Relaxed structures from a DFT study of the reaction Si-O + HF → Si-F + H-O of one molecule with one Si-O bond in phosphosilicate glass with one P to eight Si (modelled as Si32P4O74)

They can include metastable forms, forms that only their symmetry keeps from distorting, and reference structures, such as a clean host or a free molecule. Many lattices were held, and may come from another functional. Learned potentials proposed many of the starting structures, and made any amorphous part.

A cell of the film with the gas or its products, at a minimum along the reaction's path (1 F, 1 H, 74 O, 4 P and 32 Si atoms), relaxed in r2SCAN+rVV10:
112
Lattice="12.1253 0.0608 -0.2685 0.059 11.2453 0.1404 -0.2671 0.1407 11.6367" pbc="T T T"
O 11.232 3.557 0.001
O 2.482 4.016 0.029
Si 11.057 7.208 0.035
O 3.107 10.449 0.117
Si 6.467 7.963 0.293
O 5.066 8.767 0.276
Si 9.108 9.656 0.251
O 7.139 2.06 0.512
O 7.665 9.008 0.586
O 5.453 0.076 0.675
Si 3.534 3.073 0.79
Si 4.452 10.106 0.924
O 0.933 0.109 1.247
O 6.349 6.801 1.397
O 2.773 1.935 1.632
O 11.047 6.779 1.604
O 9.669 10.349 1.579
O 4.367 3.993 1.825
Si 7.656 2.319 2.029
O 8.526 3.676 2.226
Si 1.574 1.12 2.34
O 1.713 6.482 2.545
O 4.186 9.861 2.486
O 8.538 1.137 2.648
O 0.407 2.077 2.891
O 6.297 2.552 2.955
Si 6.018 6.735 2.975
Si 9.207 10.887 3.027
Si 5.261 3.815 3.14
P 10.581 6.936 3.077
O 9.515 5.836 3.3
O 6.071 5.184 3.398
O 4.597 7.423 3.397
O 10.142 8.256 3.48
O 2.24 0.343 3.569
Si 9.258 4.24 3.555
O 7.19 7.531 3.734
O 7.971 10.083 3.655
O 10.704 3.591 3.787
P 1.196 5.916 3.77
Si 4.348 8.982 3.829
O 1.118 4.37 3.856
O 11.845 6.435 3.909
O 10.48 10.918 4.007
Si 0.114 3.089 4.09
H 6.428 1.707 4.379
O 4.343 3.531 4.435
Si 7.216 8.961 4.497
O 3.041 9.274 4.733
O 5.667 9.435 4.665
O 8.342 3.993 4.86
O 2.032 6.352 5.039
Si 2.257 10.671 5.027
F 6.45 1.415 5.284
O 0.726 10.36 5.398
Si 11.267 10.62 5.38
O 0.466 2.423 5.512
O 7.924 8.694 5.91
Si 4.567 3.829 6.013
O 2.945 0.235 6.064
O 10.924 0.689 6.14
O 6.079 4.31 6.28
Si 7.688 4.481 6.267
O 10.804 9.339 6.254
O 8.132 6.03 6.425
Si 11.766 1.996 6.549
O 3.623 5.105 6.461
P 2.185 5.716 6.496
O 4.083 2.545 6.824
O 1.092 4.831 6.865
Si 8.048 7.528 7.016
O 10.731 3.113 7.076
Si 3.824 0.987 7.174
O 5.203 0.222 7.436
O 2.335 7.005 7.359
O 8.225 3.594 7.515
Si 10.497 9.028 7.808
O 6.727 7.586 7.915
O 9.349 7.894 7.898
O 0.609 1.505 8.017
Si 9.594 3.117 8.22
O 7.708 11.29 8.35
O 3.056 0.957 8.603
O 11.76 8.432 8.615
O 10.138 10.401 8.57
O 4.368 7.596 8.834
Si 2.841 7.201 8.919
Si 6.186 11.194 8.855
O 9.502 1.697 8.985
Si 9.009 0.158 9.066
Si 1.764 1.779 9.091
Si 5.853 8.093 9.139
O 2.072 3.352 9.175
O 9.988 4.242 9.327
O 5.897 9.692 9.374
O 2.602 5.822 9.693
O 2.058 8.376 9.673
O 5.915 1.034 9.911
O 0.157 4.928 10.145
Si 1.75 4.557 10.181
Si 0.552 8.637 10.178
P 10.893 4.635 10.528
O 6.408 7.403 10.493
O 1.338 1.296 10.566
O 8.766 10.923 10.728
O 0.433 10.136 10.751
O 10.269 6.038 10.864
Si 5.582 1.501 11.418
O 4.323 2.531 11.394
O 0.139 7.64 11.399
O 9.808 8.585 11.401
Si 1.349 11.179 11.568

A cell of the film with the gas or its products, at a minimum along the reaction's path (1 F, 1 H, 74 O, 4 P and 32 Si atoms), relaxed in r2SCAN+rVV10:
112
Lattice="12.1253 0.0608 -0.2685 0.059 11.2453 0.1404 -0.2671 0.1407 11.6367" pbc="T T T"
O 11.237 3.573 -0.023
O 2.446 4.028 0.014
Si 11.031 7.218 0.016
O 3.078 10.439 0.084
Si 9.081 9.664 0.243
Si 6.451 7.971 0.274
O 5.044 8.764 0.262
O 7.133 2.062 0.501
O 5.43 0.081 0.598
O 7.642 9.015 0.594
Si 3.509 3.104 0.783
Si 4.433 10.116 0.886
O 0.926 0.119 1.235
O 6.336 6.785 1.352
O 9.663 10.383 1.545
O 2.762 1.946 1.613
O 11.024 6.784 1.582
O 4.311 4.045 1.817
Si 7.603 2.326 2.044
O 8.488 3.684 2.226
Si 1.564 1.135 2.326
O 1.694 6.498 2.53
O 4.179 9.899 2.454
O 8.521 1.154 2.628
O 0.393 2.091 2.87
O 6.235 2.568 2.908
Si 5.997 6.729 2.933
Si 9.183 10.912 3
Si 5.229 3.819 3.116
P 10.559 6.943 3.056
O 9.495 5.844 3.279
O 4.583 7.443 3.333
O 6.039 5.191 3.387
Si 9.232 4.248 3.542
O 10.123 8.266 3.454
O 2.226 0.366 3.565
O 7.949 10.064 3.568
O 7.17 7.525 3.692
O 10.683 3.602 3.768
O 1.098 4.383 3.84
P 1.174 5.929 3.753
Si 4.342 8.996 3.783
O 11.823 6.446 3.89
O 10.451 10.924 3.991
Si 0.091 3.102 4.069
O 4.282 3.568 4.403
Si 7.207 8.963 4.437
O 5.658 9.438 4.63
O 3.032 9.274 4.688
O 8.334 4.03 4.862
O 2.008 6.366 5.025
Si 2.232 10.657 4.995
O 0.703 10.323 5.343
Si 11.25 10.609 5.35
O 0.449 2.436 5.491
F 7.911 0.916 5.685
O 7.927 8.708 5.85
Si 4.511 3.847 5.974
O 2.908 0.193 6.066
O 10.958 0.665 6.138
O 10.784 9.33 6.229
O 6.045 4.242 6.26
Si 7.648 4.484 6.256
O 8.021 6.048 6.438
H 7.737 0.561 6.549
Si 11.76 1.997 6.53
O 3.606 5.136 6.456
P 2.161 5.738 6.482
O 3.998 2.551 6.755
O 1.078 4.844 6.857
Si 7.998 7.563 6.983
Si 3.776 1.001 7.14
O 10.705 3.097 7.055
O 2.306 7.027 7.345
O 5.216 0.32 7.372
O 8.201 3.613 7.51
Si 10.462 9.025 7.779
O 6.676 7.723 7.867
O 9.31 7.894 7.864
O 0.615 1.537 8
Si 9.573 3.123 8.199
O 7.664 11.315 8.311
O 10.077 10.403 8.526
O 3.055 0.965 8.591
O 11.714 8.446 8.61
O 4.333 7.633 8.827
Si 6.126 11.258 8.841
Si 2.808 7.225 8.906
O 9.459 1.7 8.965
Si 8.978 0.162 9.053
Si 1.764 1.798 9.082
Si 5.807 8.165 9.117
O 2.083 3.368 9.164
O 9.978 4.241 9.307
O 5.803 9.769 9.359
O 2.585 5.845 9.682
O 2.017 8.4 9.651
O 5.901 1.115 9.874
O 0.143 4.944 10.106
Si 1.736 4.574 10.163
Si 0.515 8.659 10.165
O 6.407 7.469 10.447
P 10.885 4.648 10.501
O 1.331 1.31 10.552
O 0.395 10.162 10.731
O 8.7 10.909 10.694
O 10.255 6.049 10.835
Si 5.569 1.542 11.404
O 4.311 2.571 11.391
O 0.114 7.662 11.387
O 9.778 8.594 11.382
Si 1.329 11.19 11.552

A cell of the film after the reaction (1 F, 1 H, 74 O, 4 P and 32 Si atoms), relaxed in r2SCAN+rVV10:
112
Lattice="12.1253 0.0608 -0.2685 0.059 11.2453 0.1404 -0.2671 0.1407 11.6367" pbc="T T T"
O 11.236 3.414 -0.066
O 2.378 3.968 0.025
Si 10.949 7.223 0.076
Si 9.063 9.653 0.237
O 5.016 8.816 0.337
O 3.014 10.414 0.271
Si 6.431 8.043 0.401
O 7.09 2.078 0.48
O 7.596 9.131 0.648
O 5.353 0.142 0.712
Si 3.489 3.079 0.768
Si 4.402 10.138 1.022
O 0.856 0.189 1.305
O 6.358 6.917 1.537
O 2.828 1.868 1.596
O 9.764 10.228 1.551
O 10.98 7.058 1.692
F 10.554 1.337 1.814
O 4.256 4.029 1.826
Si 7.532 2.283 2.033
O 8.526 3.543 2.274
Si 1.596 1.169 2.367
Si 9.698 0.18 2.473
O 8.252 0.95 2.612
O 1.621 6.598 2.622
O 4.255 9.884 2.602
O 6.182 2.552 2.908
O 0.594 2.253 2.968
Si 5.171 3.801 3.125
Si 5.947 6.729 3.082
O 9.497 5.775 3.183
P 10.463 6.992 3.155
O 5.996 5.158 3.393
O 4.507 7.408 3.461
O 2.219 0.336 3.58
Si 9.256 4.202 3.554
H 7.321 10.835 3.597
O 9.904 8.203 3.711
O 10.712 3.585 3.836
O 7.787 10.007 3.771
P 1.118 6.042 3.858
Si 4.263 8.957 3.926
O 1.092 4.503 3.999
O 11.751 6.514 3.972
O 7.073 7.432 3.988
O 10.479 10.968 3.965
Si 0.15 3.175 4.18
O 4.265 3.543 4.439
Si 7.081 8.893 4.685
O 2.915 9.272 4.76
O 8.337 4.012 4.869
O 5.521 9.349 4.882
O 1.949 6.508 5.122
Si 2.199 10.703 5.058
Si 11.193 10.699 5.379
O 0.667 10.461 5.466
O 0.468 2.48 5.599
Si 4.52 3.884 6
O 2.936 0.264 6.068
O 10.804 0.789 6.101
O 7.816 8.702 6.093
O 6.057 4.317 6.251
Si 7.673 4.495 6.271
O 10.72 9.427 6.259
O 3.592 5.174 6.435
P 2.163 5.812 6.543
O 8.152 6.024 6.479
Si 11.722 2.018 6.595
O 4.069 2.59 6.827
O 1.078 4.928 6.934
Si 8.045 7.495 7.134
Si 3.794 1.034 7.182
O 10.75 3.163 7.181
O 5.197 0.287 7.416
O 2.368 7.074 7.43
O 8.196 3.573 7.504
Si 10.479 9.083 7.819
O 0.543 1.395 8.034
O 9.377 7.902 7.95
O 6.757 7.441 8.082
Si 9.556 3.157 8.267
O 7.68 11.335 8.365
O 3.028 0.998 8.607
O 11.791 8.531 8.58
O 10.104 10.441 8.601
Si 6.153 11.196 8.848
O 9.466 1.737 9.03
Si 2.822 7.196 9.013
O 4.361 7.551 8.977
Si 8.974 0.198 9.095
Si 1.69 1.744 9.105
O 1.899 3.334 9.167
Si 5.851 8.06 9.233
O 5.881 9.674 9.317
O 9.88 4.312 9.372
O 2.537 5.785 9.711
O 2.03 8.356 9.786
O 5.841 1 9.922
Si 1.641 4.544 10.187
O 0.064 4.986 10.177
Si 0.502 8.649 10.213
O 1.326 1.251 10.587
P 10.831 4.605 10.576
O 6.402 7.453 10.625
O 0.37 10.123 10.848
O 8.72 10.959 10.753
O 10.196 5.946 11.091
O 9.648 8.527 11.307
Si 5.519 1.524 11.412
O 4.296 2.597 11.351
O 0.009 7.625 11.375
Si 1.283 11.179 11.65

A cell of the film with the gas or its products, at a minimum along the reaction's path (1 F, 1 H, 74 O, 4 P and 32 Si atoms), relaxed in r2SCAN+rVV10:
112
Lattice="12.1253 0.0608 -0.2685 0.059 11.2453 0.1404 -0.2671 0.1407 11.6367" pbc="T T T"
O 11.126 3.558 0.077
O 2.411 3.978 0.113
Si 10.981 7.219 0.09
O 3.031 10.435 0.124
Si 6.408 7.982 0.324
O 5.003 8.775 0.3
Si 9.046 9.665 0.313
O 7.115 2.019 0.58
O 5.376 0.072 0.707
O 7.599 9.025 0.654
Si 3.496 3.062 0.862
Si 4.371 10.108 0.945
O 0.88 0.11 1.287
O 6.277 6.801 1.407
O 9.631 10.347 1.636
O 2.763 1.887 1.684
O 10.982 6.818 1.66
O 4.295 4.003 1.898
Si 7.6 2.313 2.11
O 8.469 3.684 2.285
Si 1.527 1.114 2.382
O 4.075 9.858 2.502
O 1.704 6.487 2.605
O 8.531 1.156 2.718
O 0.378 2.108 2.901
O 6.244 2.563 2.995
Si 5.959 6.74 2.99
P 10.539 6.956 3.142
Si 9.19 10.906 3.084
Si 5.229 3.811 3.188
O 6.027 5.198 3.435
O 9.472 5.853 3.353
O 4.546 7.436 3.427
O 2.14 0.333 3.635
Si 9.221 4.255 3.592
O 10.094 8.266 3.567
O 7.138 7.552 3.73
O 7.95 10.107 3.717
O 10.663 3.6 3.812
P 1.161 5.923 3.821
Si 4.281 8.994 3.849
O 1.078 4.378 3.907
O 11.815 6.451 3.931
Si 0.071 3.096 4.118
O 10.471 10.919 4.059
O 4.307 3.566 4.492
Si 7.158 8.975 4.5
O 5.615 9.472 4.649
O 3 9.287 4.792
O 8.332 4.039 4.927
O 1.969 6.356 5.11
Si 2.204 10.676 5.1
O 0.399 2.397 5.527
O 0.688 10.345 5.523
Si 11.22 10.615 5.454
O 7.819 8.696 5.935
O 2.923 0.262 6.109
Si 4.529 3.892 6.056
O 10.865 0.69 6.205
O 6.063 4.314 6.33
Si 7.663 4.497 6.327
O 10.707 9.348 6.323
O 3.661 5.214 6.5
P 2.167 5.694 6.547
H 9.855 6.044 6.503
O 8.133 6.057 6.536
F 10.799 6.074 6.47
Si 11.73 1.991 6.59
O 4.022 2.61 6.863
O 1.19 4.68 6.892
Si 7.921 7.586 7.085
Si 3.783 1.048 7.211
O 10.709 3.098 7.159
O 5.218 0.359 7.426
O 2.215 6.966 7.445
O 8.201 3.6 7.561
O 6.558 7.581 7.908
Si 10.403 9.049 7.88
O 0.613 1.494 8.023
O 9.173 8.001 8.006
Si 9.563 3.12 8.286
O 7.667 11.276 8.406
O 10.109 10.439 8.644
O 3.048 0.989 8.654
O 11.636 8.406 8.691
O 4.256 7.589 8.918
Si 6.13 11.234 8.88
Si 2.731 7.187 8.996
Si 8.958 0.17 9.139
O 9.432 1.713 9.064
Si 1.729 1.784 9.133
Si 5.734 8.123 9.164
O 2.013 3.357 9.251
O 5.755 9.729 9.334
O 9.926 4.256 9.387
O 1.95 8.384 9.712
O 2.516 5.827 9.806
O 5.871 1.046 9.959
O 0.088 4.917 10.24
Si 0.45 8.637 10.232
Si 1.679 4.545 10.274
O 6.369 7.471 10.502
O 1.273 1.284 10.591
P 10.814 4.639 10.604
O 0.335 10.139 10.8
O 8.696 10.934 10.795
O 10.192 6.044 10.931
O 9.73 8.592 11.441
Si 5.545 1.504 11.478
O 4.301 2.554 11.458
O 0.066 7.644 11.462
Si 1.275 11.173 11.602

A cell of the film after the reaction (1 F, 1 H, 74 O, 4 P and 32 Si atoms), relaxed in r2SCAN+rVV10:
112
Lattice="12.1253 0.0608 -0.2685 0.059 11.2453 0.1404 -0.2671 0.1407 11.6367" pbc="T T T"
O 11.248 3.45 -0.128
O 2.442 3.964 0.047
Si 11.125 7.32 0.172
O 5.115 8.725 0.347
Si 9.143 9.697 0.263
Si 6.525 7.934 0.359
O 7.105 2.059 0.523
O 7.707 9.017 0.52
Si 3.506 3.058 0.835
Si 4.488 10.077 0.949
O 5.578 11.272 0.949
O 1.2 11.257 1.524
O 6.503 6.861 1.558
O 4.388 4.056 1.749
O 9.653 10.251 1.681
O 2.774 1.999 1.806
O 11.082 7.21 1.805
Si 7.572 2.287 2.067
O 8.506 3.606 2.264
Si 1.659 1.065 2.504
O 1.739 6.356 2.535
O 4.015 9.816 2.455
O 8.427 1.07 2.66
O 6.225 2.552 2.95
O 0.381 1.895 3.038
Si 5.201 3.798 3.108
Si 6.013 6.719 3.096
Si 9.054 10.824 3.067
O 9.642 5.729 3.164
P 10.639 6.912 3.256
O 4.547 7.388 3.354
O 6.006 5.153 3.471
Si 9.262 4.182 3.563
O 7.792 9.988 3.603
O 2.331 0.364 3.793
O 1.095 4.243 3.805
P 1.262 5.779 3.771
Si 4.189 8.917 3.784
O 10.671 3.472 3.851
O 11.942 6.348 3.971
O 7.073 7.496 4.035
O 10.102 8.025 4.029
O 10.256 10.826 4.121
Si 0.09 2.994 4.165
O 4.158 3.472 4.301
Si 7.018 9.016 4.612
O 2.824 9.103 4.634
O 5.451 9.465 4.656
O 8.338 4.061 4.885
O 2.183 6.129 5.01
Si 2.146 10.51 5.097
O 0.566 10.338 5.331
Si 11.144 10.677 5.441
O 0.467 2.494 5.644
H 9.52 7.204 5.671
Si 4.41 3.455 5.894
O 10.852 0.828 6.079
O 7.647 9.066 6.089
O 6.006 3.377 6.162
Si 7.383 4.245 6.179
F 6.781 5.703 6.174
O 3.696 2.192 6.549
O 3.699 4.825 6.501
P 2.309 5.563 6.504
O 9.088 6.857 6.479
O 10.709 9.526 6.489
O 2.884 10.98 6.455
Si 11.709 2.062 6.645
O 1.146 4.802 6.927
Si 3.676 0.735 7.241
O 10.678 3.168 7.209
Si 8.157 7.979 7.188
O 2.565 6.874 7.303
O 5.176 0.208 7.506
O 8.181 3.877 7.531
O 6.876 7.432 8.003
O 0.524 1.475 8.103
Si 10.446 9.459 8.083
O 7.679 0.19 8.311
Si 9.511 3.373 8.303
O 9.027 8.738 8.329
O 2.974 0.891 8.69
O 10.346 10.935 8.742
O 11.609 8.603 8.791
Si 2.914 7.137 8.901
O 4.43 7.597 8.897
Si 6.211 11.165 8.901
Si 8.999 0.445 9.222
Si 1.696 1.755 9.167
O 9.268 2.041 9.189
O 1.999 3.332 9.2
Si 5.954 8.005 9.182
O 9.963 4.551 9.346
O 6.044 9.618 9.338
O 1.999 8.283 9.556
O 2.666 5.772 9.706
O 5.84 0.932 9.992
Si 1.742 4.556 10.206
O 0.174 5.045 10.205
Si 0.579 8.641 10.231
P 10.914 4.708 10.58
O 6.417 7.323 10.579
O 1.311 1.32 10.673
O 0.561 10.123 10.844
O 8.798 11.064 10.843
O 10.352 6.041 11.202
O 9.892 8.674 11.381
Si 5.553 1.443 11.493
O 4.251 2.42 11.462
O 0.206 7.656 11.476
Si 1.456 11.183 11.644
O 2.977 10.646 11.665

A cell of the film with the gas or its products, at a minimum along the reaction's path (1 F, 1 H, 74 O, 4 P and 32 Si atoms), relaxed in r2SCAN+rVV10:
112
Lattice="12.1253 0.0608 -0.2685 0.059 11.2453 0.1404 -0.2671 0.1407 11.6367" pbc="T T T"
O 2.435 3.918 0.04
O 11.151 3.513 0.091
Si 11.003 7.151 0.079
O 3.047 10.404 0.225
Si 6.497 8.065 0.332
O 5.08 8.829 0.252
Si 9.132 9.662 0.34
O 7.193 1.997 0.534
O 5.406 0.107 0.698
O 7.662 9.107 0.739
Si 3.55 3.042 0.794
Si 4.435 10.12 0.973
O 0.844 0.196 1.215
O 6.323 6.853 1.374
O 2.831 1.861 1.621
O 11.029 6.719 1.646
O 9.75 10.377 1.626
O 4.333 3.996 1.835
Si 7.662 2.296 2.072
O 8.531 3.666 2.243
Si 1.566 1.133 2.322
O 4.253 9.85 2.537
O 1.674 6.568 2.62
O 8.594 1.15 2.704
O 0.49 2.172 2.904
O 6.289 2.557 2.928
Si 6.026 6.748 2.964
Si 5.279 3.811 3.121
P 10.544 6.935 3.105
Si 9.274 10.905 3.074
O 9.473 5.846 3.344
O 6.093 5.191 3.35
O 2.159 0.252 3.509
O 4.621 7.428 3.455
O 10.102 8.267 3.456
Si 9.26 4.239 3.562
O 7.217 7.546 3.699
O 8.032 10.108 3.706
O 10.725 3.628 3.779
P 1.164 5.991 3.844
O 1.132 4.444 3.946
Si 4.393 8.991 3.894
O 11.795 6.462 3.968
O 10.571 10.899 4.032
Si 0.138 3.143 4.119
O 4.363 3.582 4.434
Si 7.273 8.955 4.498
O 5.728 9.432 4.713
O 3.1 9.325 4.803
O 8.371 3.995 4.888
O 1.965 6.474 5.118
Si 2.302 10.724 5.052
Si 11.317 10.634 5.436
O 0.436 2.444 5.537
O 0.798 10.441 5.553
O 3.061 0.454 5.911
O 7.993 8.666 5.901
Si 4.577 3.949 5.991
O 10.869 0.707 6.158
O 6.106 4.363 6.265
Si 7.715 4.5 6.283
O 10.857 9.337 6.294
O 3.669 5.251 6.41
P 2.203 5.783 6.536
O 8.165 6.035 6.498
Si 11.759 1.982 6.574
O 4.083 2.706 6.856
O 1.171 4.825 6.895
Si 3.872 1.127 7.114
Si 8.072 7.547 7.051
O 10.766 3.092 7.191
O 5.327 0.468 7.353
O 8.221 3.565 7.509
O 2.341 7.027 7.454
Si 10.55 9.011 7.846
F 3.261 9.581 7.781
O 6.716 7.664 7.904
O 9.368 7.908 7.943
O 0.647 1.4 7.968
Si 9.559 3.071 8.26
H 3.979 9.736 8.386
O 7.689 11.033 8.436
O 3.126 0.993 8.548
O 11.813 8.397 8.64
O 10.189 10.38 8.618
Si 6.141 11.207 8.821
O 9.386 1.631 8.966
Si 2.838 7.139 9.022
O 4.414 7.358 9.034
Si 1.779 1.718 9.054
Si 5.821 8.103 9.139
O 1.989 3.301 9.171
O 5.514 9.723 9.153
Si 9.06 11.316 9.25
O 9.893 4.16 9.417
O 2.508 5.745 9.726
O 2.088 8.289 9.85
O 5.941 0.981 9.935
Si 1.672 4.477 10.207
O 0.075 4.836 10.202
Si 0.556 8.571 10.247
O 1.37 1.198 10.513
O 6.574 7.652 10.491
P 10.814 4.572 10.602
O 0.4 10.065 10.824
O 8.801 10.894 10.788
O 10.198 5.985 10.913
Si 5.61 1.498 11.44
O 4.376 2.561 11.39
O 0.079 7.567 11.432
O 9.75 8.533 11.483
Si 1.31 11.145 11.595

A cell of the film with the gas or its products, at a minimum along the reaction's path (1 F, 1 H, 74 O, 4 P and 32 Si atoms), relaxed in r2SCAN+rVV10:
112
Lattice="12.1253 0.0608 -0.2685 0.059 11.2453 0.1404 -0.2671 0.1407 11.6367" pbc="T T T"
O 10.046 8.43 -0.116
O 11.125 3.538 0.107
O 2.415 3.969 0.076
Si 11.023 7.181 0.112
O 3.065 10.406 0.204
Si 6.499 8.004 0.342
O 5.074 8.768 0.327
Si 9.098 9.662 0.36
O 5.44 0.098 0.608
O 7.162 2.056 0.558
Si 3.53 3.089 0.824
O 7.657 9.05 0.769
Si 4.464 10.127 0.935
O 0.905 0.163 1.295
O 6.347 6.771 1.37
O 2.819 1.911 1.66
O 11.028 6.733 1.678
O 9.672 10.403 1.656
O 4.311 4.05 1.86
Si 7.612 2.333 2.101
O 8.496 3.69 2.292
Si 1.581 1.163 2.377
O 4.29 9.945 2.525
O 8.512 1.166 2.739
O 1.672 6.568 2.66
O 0.459 2.169 2.935
Si 5.996 6.729 2.944
O 6.238 2.578 2.956
P 10.538 6.948 3.137
Si 9.177 10.92 3.101
Si 5.227 3.826 3.16
O 4.579 7.446 3.341
O 6.039 5.201 3.43
O 9.478 5.85 3.392
O 10.074 8.277 3.479
O 2.212 0.368 3.612
Si 9.236 4.245 3.613
O 7.16 7.552 3.694
O 7.922 10.117 3.721
O 10.693 3.612 3.827
Si 4.326 8.985 3.808
P 1.156 5.995 3.882
O 1.093 4.448 3.975
O 11.795 6.499 4.008
O 10.442 10.918 4.093
Si 0.111 3.141 4.153
O 4.289 3.573 4.45
Si 7.213 8.936 4.514
O 3.003 9.281 4.68
O 5.628 9.372 4.76
O 8.337 3.997 4.931
Si 2.241 10.675 5.051
O 1.981 6.447 5.153
O 0.715 10.377 5.454
Si 11.254 10.625 5.451
O 0.434 2.455 5.573
O 7.916 8.644 5.919
Si 4.508 3.861 6.024
O 2.978 0.208 6.079
O 10.904 0.699 6.205
O 6.05 4.227 6.312
Si 7.653 4.457 6.33
H 4.992 9.277 6.265
O 10.805 9.337 6.323
O 3.63 5.171 6.483
O 8.044 6.011 6.538
Si 11.759 1.998 6.616
P 2.193 5.783 6.59
O 3.959 2.584 6.808
O 1.116 4.886 6.977
F 4.478 9.066 7.046
Si 8.002 7.529 7.084
Si 3.814 1.018 7.182
O 10.741 3.1 7.206
O 5.292 0.424 7.395
O 2.395 7.05 7.468
O 8.2 3.541 7.553
O 9.324 7.886 7.939
Si 10.49 9.006 7.873
O 0.645 1.458 8.03
O 6.674 7.688 7.952
Si 9.554 3.082 8.3
O 7.697 11.19 8.407
O 3.09 0.944 8.632
O 10.137 10.374 8.647
O 11.747 8.404 8.684
Si 6.155 11.254 8.87
O 9.449 1.654 9.045
Si 1.78 1.746 9.123
Si 2.834 7.191 9.055
O 2.045 3.325 9.221
O 4.388 7.444 9.153
Si 5.806 8.178 9.194
Si 9.044 11.353 9.278
O 9.874 4.206 9.43
O 5.706 9.789 9.387
O 2.459 5.815 9.771
O 2.047 8.391 9.772
O 5.949 1.129 9.903
Si 1.667 4.512 10.233
O 0.064 4.826 10.205
Si 0.528 8.617 10.258
O 6.565 7.593 10.509
O 1.348 1.247 10.587
P 10.802 4.596 10.616
O 8.736 10.886 10.8
O 10.22 6.023 10.933
O 0.385 10.108 10.851
Si 5.602 1.556 11.425
O 4.348 2.595 11.426
O 0.103 7.603 11.461
Si 1.321 11.161 11.633

A cell of the film with the gas or its products, at a minimum along the reaction's path (1 F, 1 H, 74 O, 4 P and 32 Si atoms), relaxed in r2SCAN+rVV10:
112
Lattice="12.1253 0.0608 -0.2685 0.059 11.2453 0.1404 -0.2671 0.1407 11.6367" pbc="T T T"
O 10.023 8.371 -0.045
O 10.982 3.514 0.131
O 2.293 3.949 0.091
Si 11.004 7.111 0.062
O 3.105 10.488 0.087
Si 6.486 8.178 0.171
O 5.045 8.85 0.367
Si 9.163 9.679 0.4
O 5.449 0.224 0.533
O 7.175 2.15 0.563
O 7.636 9.208 0.633
Si 3.474 3.146 0.831
Si 4.478 10.253 0.898
O 6.444 6.877 1.145
O 0.958 0.146 1.269
O 11.065 6.602 1.614
O 2.844 1.928 1.682
O 4.264 4.153 1.808
O 9.664 10.356 1.75
Si 7.624 2.355 2.106
O 8.584 3.662 2.206
Si 1.606 1.148 2.37
O 4.235 10.109 2.483
O 1.729 6.477 2.594
Si 6.081 6.857 2.733
O 8.444 1.131 2.761
O 0.462 2.147 2.888
O 6.239 2.689 2.918
Si 5.249 3.964 3.063
P 10.598 6.878 3.079
O 4.662 7.573 3.135
O 6.107 5.324 3.232
Si 9.224 10.937 3.182
O 9.497 5.825 3.378
O 10.208 8.234 3.401
Si 9.286 4.206 3.543
O 7.241 7.668 3.507
O 2.188 0.377 3.642
Si 4.39 9.077 3.722
O 10.756 3.631 3.786
P 1.217 5.923 3.826
O 11.849 6.395 3.942
O 1.187 4.378 3.964
O 8.133 10.11 4.021
Si 0.151 3.108 4.124
O 10.586 11.004 4.051
O 4.304 3.764 4.357
Si 7.219 8.913 4.545
O 3.064 9.275 4.638
O 5.685 9.453 4.628
O 8.343 3.779 4.787
O 2.027 6.424 5.093
Si 2.288 10.646 5.052
Si 11.307 10.602 5.437
O 0.415 2.402 5.544
O 0.78 10.329 5.522
Si 4.538 3.934 5.937
O 7.697 8.382 5.987
O 3.067 0.155 6.077
O 10.927 0.632 6.245
O 6.095 4.237 6.204
Si 7.714 4.31 6.182
O 10.768 9.29 6.227
O 8.333 5.799 6.268
O 3.699 5.24 6.482
P 2.227 5.774 6.533
Si 11.755 1.962 6.599
O 3.91 2.644 6.645
O 1.185 4.829 6.899
Si 8.072 7.201 7.011
Si 3.855 1.1 7.103
O 10.74 3.049 7.225
O 5.37 0.635 7.391
O 8.167 3.405 7.441
O 2.349 7.042 7.434
O 9.382 7.698 7.819
Si 10.446 8.918 7.77
F 5.617 8.957 7.818
O 0.685 1.453 7.981
O 6.851 6.826 8.014
Si 9.489 2.974 8.249
O 9.923 10.229 8.527
O 3.131 1.022 8.57
O 11.759 8.453 8.598
Si 5.822 7.751 8.832
O 7.458 10.895 8.798
Si 5.924 0.244 8.863
O 9.315 1.513 8.889
Si 2.775 7.116 9.029
Si 1.792 1.772 9.082
O 4.369 7.127 9.091
O 2.048 3.346 9.213
Si 8.953 11.227 9.308
O 9.728 4.072 9.434
O 2.074 8.396 9.713
O 5.023 10.401 9.738
H 4.072 10.576 9.713
O 2.239 5.834 9.794
O 6.025 1.526 9.865
Si 1.55 4.473 10.241
O -0.066 4.658 10.154
Si 0.529 8.606 10.19
O 6.513 7.974 10.263
O 1.321 1.25 10.527
P 10.672 4.514 10.595
O 10.158 5.983 10.85
O 0.407 10.083 10.828
O 9.028 10.939 10.889
O 0.06 7.557 11.349
Si 5.605 1.729 11.414
O 4.308 2.71 11.423
Si 1.327 11.171 11.586
